Relaxed structures from a DFT study of the etch step *Hf + *OH + HF(g) + NH3(g) → *Hf-F + H2O(g) + NH3(g) (HF turning OH into H2O, with NH3 as the proton's relay) on hydroxylated monoclinic HfO2(-111), with 2.3 terminal OH, 2.3 bridging OH and 2.3 H2O per nm²

They can include metastable forms and reference structures, such as a clean host or a free molecule. Learned potentials proposed many of the starting structures, and made any amorphous part.

A slab (FH28Hf36NO84), relaxed in r2SCAN+rVV10 with the first 54 atoms held:
150
Lattice="11.8704 0 0 -4.9449 11.0328 0 0 0 27.5" pbc="T T F"
H 5.781 0.335 6.001
H 0.175 4.016 6.001
H 6.436 7.677 6
H 2.74 1.61 6.149
H 3.403 8.965 6.148
O 3.085 2.509 6.249
H 2.27 3.106 6.204
H 9.008 5.277 6.155
H 8.532 6.772 6.205
O 3.746 9.864 6.249
H 2.931 10.46 6.204
O -2.521 6.178 6.25
O 6.57 0.337 6.549
O 7.226 7.679 6.548
O 0.965 4.016 6.55
H 7.351 2.435 6.778
H 1.745 6.111 6.779
H -3.86 9.795 6.774
O 7.866 3.129 7.224
O 2.26 6.805 7.224
O -3.345 10.486 7.223
O 10.631 0.476 7.784
O 5.025 4.154 7.785
O -0.58 7.831 7.784
O 4.208 0.469 7.934
O -1.397 4.146 7.936
O 4.867 7.824 7.935
Hf 9.511 2.274 8.338
Hf 3.906 5.952 8.338
Hf -1.699 9.63 8.337
Hf 3.778 2.548 8.42
Hf -1.828 6.225 8.42
Hf 4.438 9.903 8.42
O 8.237 0.675 8.486
O 2.632 4.353 8.487
O -2.974 8.031 8.483
Hf 6.253 0.118 8.597
O 1.75 1.951 8.561
Hf 0.649 3.796 8.598
O 8.016 5.628 8.565
Hf 6.913 7.473 8.598
O 2.41 9.307 8.561
Hf 0.501 0.396 8.899
Hf 6.766 4.074 8.9
Hf 1.161 7.751 8.899
O 5.815 2.093 9.198
O 0.21 5.771 9.199
O 6.476 9.449 9.198
O -0.583 2.231 9.48
O 5.682 5.909 9.48
O 0.077 9.586 9.479
O 8.479 3.11 9.806
O 2.873 6.789 9.806
O -2.731 10.466 9.805
O 3.735 2.849 10.463
O -1.865 6.52 10.458
O 4.395 10.187 10.458
O 6.615 0.163 10.837
O 1.016 3.839 10.842
O 7.274 7.515 10.847
O 0.206 0.29 11.02
O 6.468 3.974 11.024
O 0.863 7.643 11.021
Hf 5.457 2 11.365
Hf -0.139 5.668 11.358
Hf 6.12 9.346 11.357
O 4.202 0.415 11.604
Hf -0.264 2.292 11.616
O -1.395 4.089 11.611
O 4.868 7.767 11.637
Hf 0.393 9.645 11.608
Hf 5.995 5.972 11.658
O 9.645 1.682 11.795
Hf 8.508 3.481 11.802
O 4.037 5.362 11.815
Hf 2.906 7.158 11.814
O -1.568 9.035 11.804
Hf -2.701 10.84 11.805
Hf 8.389 0.109 12.027
Hf 2.791 3.775 12.05
Hf -2.815 7.451 12.032
O 1.769 1.801 12.397
O 8.046 5.477 12.387
O 2.427 9.155 12.389
O 7.229 1.948 12.566
O 1.631 5.615 12.58
O -3.982 9.289 12.578
O 4.52 2.939 12.949
O -1.087 6.597 12.939
O 5.187 10.302 12.931
O -0.259 2.62 13.634
O 0.391 9.988 13.618
O 6.016 6.269 13.686
O 8.832 3.526 13.935
O -2.39 10.884 13.93
O 3.231 7.221 13.973
O 8.031 0.017 14.145
O 2.417 3.66 14.197
O -3.17 7.341 14.177
Hf 1.478 1.688 14.524
Hf 7.759 5.352 14.496
Hf 2.114 9.067 14.505
Hf 7.584 1.952 14.809
Hf 1.997 5.633 14.804
Hf -3.625 9.305 14.778
O 0.243 0.121 14.907
O 5.601 1.396 14.867
O 0.014 5.081 14.922
O 0.892 7.489 14.859
O 6.247 8.75 14.905
Hf 5.123 10.594 14.949
Hf 4.476 3.218 15.001
O 6.525 3.805 14.964
Hf -1.132 6.891 14.968
Hf -1.273 3.492 15.101
Hf -0.625 10.851 15.091
Hf 4.945 7.204 15.186
O 9.634 1.616 15.497
O 4.042 5.251 15.462
O -1.594 8.974 15.482
O 3.21 1.601 15.624
O -2.368 5.289 15.621
O 3.848 9.061 15.582
O 0.382 2.644 16.201
O 6.82 6.376 16.214
O 1.033 10.014 16.184
H 7.299 7.179 16.533
H 0.898 3.339 16.642
H 1.553 10.744 16.585
O 7.244 1.48 16.819
O -3.972 8.916 16.831
O 1.714 5.472 16.869
H 5.834 2.374 17.197
O 5.06 3.003 17.176
H 0.357 6.375 17.23
O -0.456 6.959 17.163
H -0.119 7.864 17.234
H 6.635 9.911 17.166
O 5.806 10.486 17.174
H 6.549 5.653 17.286
H 11.068 0.35 17.351
H 8.024 1.497 17.38
H 2.508 5.301 17.381
H -3.173 8.917 17.367
N 4.526 7.362 17.496
H 5.43 3.827 17.563
H 3.521 7.402 17.644
H 4.889 8.255 17.823
H 4.916 6.613 18.067
F 6.227 5.154 18.152

A slab (FH28Hf36NO84), relaxed in r2SCAN+rVV10 with the first 54 atoms held:
150
Lattice="11.8704 0 0 -4.9449 11.0328 0 0 0 27.5" pbc="T T F"
H 5.781 0.335 6.001
H 0.175 4.016 6.001
H 6.436 7.677 6
H 2.74 1.61 6.149
H 3.403 8.965 6.148
O 3.085 2.509 6.249
H 2.27 3.106 6.204
H 9.008 5.277 6.155
H 8.532 6.772 6.205
O 3.746 9.864 6.249
H 2.931 10.46 6.204
O -2.521 6.178 6.25
O 6.57 0.337 6.549
O 7.226 7.679 6.548
O 0.965 4.016 6.55
H 7.351 2.435 6.778
H 1.745 6.111 6.779
H -3.86 9.795 6.774
O 7.866 3.129 7.224
O 2.26 6.805 7.224
O -3.345 10.486 7.223
O 10.631 0.476 7.784
O 5.025 4.154 7.785
O -0.58 7.831 7.784
O 4.208 0.469 7.934
O -1.397 4.146 7.936
O 4.867 7.824 7.935
Hf 9.511 2.274 8.338
Hf 3.906 5.952 8.338
Hf -1.699 9.63 8.337
Hf 3.778 2.548 8.42
Hf -1.828 6.225 8.42
Hf 4.438 9.903 8.42
O 8.237 0.675 8.486
O 2.632 4.353 8.487
O -2.974 8.031 8.483
Hf 6.253 0.118 8.597
O 1.75 1.951 8.561
Hf 0.649 3.796 8.598
O 8.016 5.628 8.565
Hf 6.913 7.473 8.598
O 2.41 9.307 8.561
Hf 0.501 0.396 8.899
Hf 6.766 4.074 8.9
Hf 1.161 7.751 8.899
O 5.815 2.093 9.198
O 0.21 5.771 9.199
O 6.476 9.449 9.198
O -0.583 2.231 9.48
O 5.682 5.909 9.48
O 0.077 9.586 9.479
O 8.479 3.11 9.806
O 2.873 6.789 9.806
O -2.731 10.466 9.805
O 3.735 2.846 10.462
O -1.867 6.515 10.461
O 4.393 10.181 10.459
O 6.615 0.161 10.838
O 1.014 3.84 10.842
O 7.273 7.514 10.847
O 0.205 0.287 11.019
O 6.468 3.974 11.023
O 0.863 7.643 11.02
Hf 5.457 2 11.365
Hf -0.141 5.668 11.361
Hf 6.12 9.345 11.357
O 4.205 0.414 11.611
Hf -0.264 2.288 11.613
O -1.394 4.089 11.622
O 4.868 7.767 11.644
Hf 0.393 9.644 11.611
Hf 5.994 5.971 11.659
O 9.642 1.68 11.789
Hf 8.508 3.48 11.8
O 4.035 5.362 11.813
Hf 2.905 7.16 11.815
O -1.571 9.034 11.795
Hf -2.699 10.839 11.806
Hf 8.388 0.106 12.029
Hf 2.791 3.774 12.047
Hf -2.815 7.451 12.035
O 1.771 1.8 12.392
O 8.044 5.476 12.388
O 2.423 9.153 12.398
O 7.23 1.948 12.565
O 1.631 5.617 12.581
O -3.982 9.286 12.579
O 4.522 2.945 12.946
O -1.08 6.615 12.943
O 5.19 10.303 12.931
O -0.265 2.589 13.629
O 0.379 9.962 13.624
O 6.01 6.263 13.688
O 8.828 3.529 13.934
O -2.393 10.885 13.93
O 3.213 7.217 13.978
O 8.027 0.014 14.144
O 2.417 3.651 14.19
O -3.173 7.332 14.179
Hf 1.479 1.681 14.523
Hf 7.757 5.353 14.498
Hf 2.103 9.065 14.524
Hf 7.58 1.952 14.804
Hf 1.988 5.62 14.799
Hf -3.626 9.302 14.775
O 0.244 0.115 14.918
O 5.596 1.4 14.853
O 0.003 5.065 14.863
O 6.244 8.745 14.906
Hf 5.123 10.592 14.948
Hf 4.472 3.215 14.999
O 6.522 3.806 14.965
Hf -1.121 6.903 14.976
O 0.892 7.476 14.951
Hf -1.272 3.483 15.083
Hf -0.623 10.845 15.1
Hf 4.935 7.202 15.183
O 9.63 1.612 15.494
O 4.029 5.251 15.467
O -1.601 8.968 15.466
O 3.211 1.597 15.626
O 9.495 5.283 15.646
O 3.849 9.061 15.579
O 0.382 2.657 16.194
O 6.814 6.381 16.216
O 1.057 10.055 16.164
H 7.289 7.189 16.53
H 0.904 3.37 16.606
H 1.57 10.79 16.565
O 7.241 1.494 16.816
O -3.965 8.905 16.832
O 1.669 5.323 16.854
H 5.83 2.381 17.199
O 5.057 3.01 17.176
H 0.331 6.192 17.22
O -0.559 6.664 17.196
H 6.635 9.904 17.166
O 5.806 10.479 17.177
H 6.548 5.665 17.284
H 11.072 0.342 17.351
H 8.023 1.498 17.374
H 2.468 5.211 17.376
H -3.156 8.926 17.354
N 4.508 7.357 17.494
H 5.428 3.835 17.559
H -1.195 6.038 17.561
H 3.505 7.414 17.646
H 4.883 8.244 17.823
H 4.89 6.603 18.062
F 6.237 5.16 18.156

A slab (FH28Hf36NO84), relaxed in r2SCAN+rVV10 with the first 54 atoms held:
150
Lattice="11.8704 0 0 -4.9449 11.0328 0 0 0 27.5" pbc="T T F"
H 5.781 0.335 6.001
H 0.175 4.016 6.001
H 6.436 7.677 6
H 2.74 1.61 6.149
H 3.403 8.965 6.148
O 3.085 2.509 6.249
H 2.27 3.106 6.204
H 9.008 5.277 6.155
H 8.532 6.772 6.205
O 3.746 9.864 6.249
H 2.931 10.46 6.204
O -2.521 6.178 6.25
O 6.57 0.337 6.549
O 7.226 7.679 6.548
O 0.965 4.016 6.55
H 7.351 2.435 6.778
H 1.745 6.111 6.779
H -3.86 9.795 6.774
O 7.866 3.129 7.224
O 2.26 6.805 7.224
O -3.345 10.486 7.223
O 10.631 0.476 7.784
O 5.025 4.154 7.785
O -0.58 7.831 7.784
O 4.208 0.469 7.934
O -1.397 4.146 7.936
O 4.867 7.824 7.935
Hf 9.511 2.274 8.338
Hf 3.906 5.952 8.338
Hf -1.699 9.63 8.337
Hf 3.778 2.548 8.42
Hf -1.828 6.225 8.42
Hf 4.438 9.903 8.42
O 8.237 0.675 8.486
O 2.632 4.353 8.487
O -2.974 8.031 8.483
Hf 6.253 0.118 8.597
O 1.75 1.951 8.561
Hf 0.649 3.796 8.598
O 8.016 5.628 8.565
Hf 6.913 7.473 8.598
O 2.41 9.307 8.561
Hf 0.501 0.396 8.899
Hf 6.766 4.074 8.9
Hf 1.161 7.751 8.899
O 5.815 2.093 9.198
O 0.21 5.771 9.199
O 6.476 9.449 9.198
O -0.583 2.231 9.48
O 5.682 5.909 9.48
O 0.077 9.586 9.479
O 8.479 3.11 9.806
O 2.873 6.789 9.806
O -2.731 10.466 9.805
O 3.735 2.854 10.465
O -1.862 6.522 10.454
O 4.394 10.19 10.458
O 6.616 0.164 10.839
O 1.02 3.837 10.839
O 7.273 7.516 10.844
O 0.205 0.29 11.019
O 6.469 3.976 11.026
O 0.863 7.644 11.021
Hf -0.128 5.66 11.344
Hf 5.455 2.003 11.365
Hf 6.117 9.347 11.357
O 4.203 0.414 11.603
Hf -0.264 2.291 11.615
O -1.393 4.088 11.595
O 4.865 7.768 11.635
Hf 0.396 9.646 11.611
Hf 5.992 5.974 11.662
O 9.648 1.682 11.805
Hf 8.511 3.484 11.8
O 4.036 5.365 11.825
Hf 2.902 7.158 11.82
O -1.566 9.03 11.809
Hf -2.7 10.839 11.805
Hf 8.388 0.107 12.03
Hf -2.822 7.452 12.019
Hf 2.789 3.78 12.061
O 1.769 1.8 12.395
O 8.051 5.48 12.382
O 2.425 9.156 12.397
O 7.233 1.951 12.567
O 1.625 5.618 12.58
O -3.983 9.289 12.574
O 4.514 2.936 12.949
O -1.089 6.571 12.926
O 5.183 10.294 12.93
O -0.247 2.647 13.634
O 0.392 9.984 13.62
O 6.035 6.291 13.681
O 8.847 3.542 13.933
O -2.384 10.883 13.927
O 3.217 7.237 13.99
O 8.033 0.016 14.15
O 2.406 3.656 14.212
O -3.151 7.354 14.167
Hf 1.489 1.686 14.517
Hf 7.759 5.363 14.492
Hf 2.114 9.071 14.524
Hf 7.59 1.96 14.803
Hf 2.023 5.643 14.845
Hf -3.625 9.313 14.776
O 0.241 0.124 14.877
O 5.611 1.4 14.861
Hf -1.112 6.882 14.915
O 0.863 7.505 14.885
O 6.255 8.756 14.918
Hf 4.479 3.22 15
O 6.539 3.809 14.954
O 0.029 5.086 14.998
Hf 5.123 10.594 14.951
Hf -1.269 3.49 15.102
Hf -0.616 10.861 15.091
Hf 4.945 7.208 15.202
O 4.09 5.231 15.369
O 9.639 1.627 15.488
O -1.591 8.989 15.509
O 3.211 1.595 15.629
O -2.365 5.303 15.638
O 3.857 9.066 15.597
O 0.372 2.597 16.213
O 6.836 6.392 16.209
O 1.037 10.038 16.187
H 7.296 7.201 16.529
H 1.558 10.771 16.583
H 0.922 3.222 16.705
O 7.257 1.487 16.813
O -3.971 8.966 16.844
O 1.967 5.731 16.871
H 5.857 2.387 17.191
O 5.076 3.007 17.171
H 1.134 6.047 17.237
H -0.744 8.038 17.248
H 6.599 9.958 17.179
O 5.804 10.573 17.161
H 11.119 0.429 17.263
H 6.627 5.63 17.3
O -0.742 7.064 17.252
H 8.04 1.49 17.371
H 3.444 6.684 17.448
N 4.375 7.136 17.45
H -3.181 9.073 17.381
H 5.435 3.828 17.568
H -1.541 6.775 17.71
H 4.285 8.066 17.842
H 4.971 6.57 18.049
F 6.387 5.11 18.16

A slab (FH23Hf36O83), relaxed in r2SCAN+rVV10 with the first 54 atoms held:
143
Lattice="11.8704 0 0 -4.9449 11.0328 0 0 0 27.5" pbc="T T F"
H 5.781 0.335 6.001
H 0.175 4.016 6.001
H 6.436 7.677 6
H 2.74 1.61 6.149
H 3.403 8.965 6.148
O 3.085 2.509 6.249
H 2.27 3.106 6.204
H 9.008 5.277 6.155
H 8.532 6.772 6.205
O 3.746 9.864 6.249
H 2.931 10.46 6.204
O -2.521 6.178 6.25
O 6.57 0.337 6.549
O 7.226 7.679 6.548
O 0.965 4.016 6.55
H 7.351 2.435 6.778
H 1.745 6.111 6.779
H -3.86 9.795 6.774
O 7.866 3.129 7.224
O 2.26 6.805 7.224
O -3.345 10.486 7.223
O 10.631 0.476 7.784
O 5.025 4.154 7.785
O -0.58 7.831 7.784
O 4.208 0.469 7.934
O -1.397 4.146 7.936
O 4.867 7.824 7.935
Hf 9.511 2.274 8.338
Hf 3.906 5.952 8.338
Hf -1.699 9.63 8.337
Hf 3.778 2.548 8.42
Hf -1.828 6.225 8.42
Hf 4.438 9.903 8.42
O 8.237 0.675 8.486
O 2.632 4.353 8.487
O -2.974 8.031 8.483
Hf 6.253 0.118 8.597
O 1.75 1.951 8.561
Hf 0.649 3.796 8.598
O 8.016 5.628 8.565
Hf 6.913 7.473 8.598
O 2.41 9.307 8.561
Hf 0.501 0.396 8.899
Hf 6.766 4.074 8.9
Hf 1.161 7.751 8.899
O 5.815 2.093 9.198
O 0.21 5.771 9.199
O 6.476 9.449 9.198
O -0.583 2.231 9.48
O 5.682 5.909 9.48
O 0.077 9.586 9.479
O 8.479 3.11 9.806
O 2.873 6.789 9.806
O -2.731 10.466 9.805
O 3.752 2.85 10.451
O -1.863 6.529 10.467
O 4.4 10.222 10.452
O 6.622 0.165 10.835
O 7.285 7.513 10.84
O 1.014 3.863 10.851
O 0.195 0.298 11.029
O 6.469 3.973 11.026
O 0.864 7.643 11.02
Hf -0.157 5.674 11.346
Hf 6.128 9.361 11.35
Hf 5.477 1.986 11.356
O 4.865 7.768 11.545
O 4.205 0.408 11.576
O -1.408 4.096 11.587
Hf 5.997 5.97 11.623
Hf 0.39 9.652 11.614
Hf -0.271 2.315 11.684
Hf 8.515 3.49 11.829
O 4.034 5.361 11.838
Hf 2.924 7.194 11.783
O -1.558 9.029 11.826
Hf -2.706 10.844 11.805
O 9.656 1.688 11.862
Hf 8.391 0.102 12.04
Hf 2.805 3.748 12.015
Hf -2.826 7.464 12.045
O 1.776 1.809 12.359
O 8.03 5.494 12.395
O 2.419 9.169 12.373
O 7.241 1.944 12.566
O 1.62 5.63 12.594
O -3.978 9.295 12.55
O 4.502 2.862 12.938
O 5.132 10.217 12.931
O -1.063 6.569 12.977
O 5.993 6.369 13.634
O 0.424 10.027 13.629
O -0.195 2.751 13.687
O 3.245 7.266 13.892
O -2.353 10.909 13.925
O 8.851 3.594 14
O 2.466 3.681 14.154
O -3.186 7.391 14.165
O 3.051 11.022 14.186
Hf 1.476 1.703 14.494
Hf 7.744 5.398 14.509
Hf 2.158 9.077 14.511
Hf 1.978 5.659 14.628
O 0.215 0.121 14.685
O 6.444 3.859 14.704
Hf 7.628 2.004 14.79
Hf -3.619 9.349 14.796
O 0.932 7.496 14.923
O 5.643 1.43 15.015
Hf 4.475 3.221 14.977
Hf -1.127 6.954 14.98
O 6.285 8.754 14.999
Hf 5.131 10.597 14.953
Hf 4.969 7.204 15.118
Hf -0.607 10.876 15.096
O 9.656 1.561 15.304
Hf -1.286 3.532 15.339
O 0.138 5.137 15.301
O -1.554 8.986 15.432
O 3.232 1.628 15.622
O -2.368 5.423 15.578
O 3.832 5.379 15.565
O 3.866 8.981 15.645
O 0.472 2.483 16.155
O 6.583 6.251 16.21
O 1.017 9.955 16.22
H 7.101 6.864 16.749
H 1.547 10.583 16.728
O 7.461 2.224 16.824
O -3.836 9.41 16.853
H 0.831 2.736 17.007
H 6.124 2.937 17.128
O 5.207 3.401 17.097
O 5.814 10.734 17.107
H 10.955 0.642 17.226
H 5.402 4.343 17.209
H 6.693 10.243 17.183
H 8.271 2.447 17.304
F 10.136 3.401 17.262
O -0.671 7.205 17.254
H -0.037 7.94 17.257
H -3.043 9.361 17.392
H -0.222 6.428 17.609
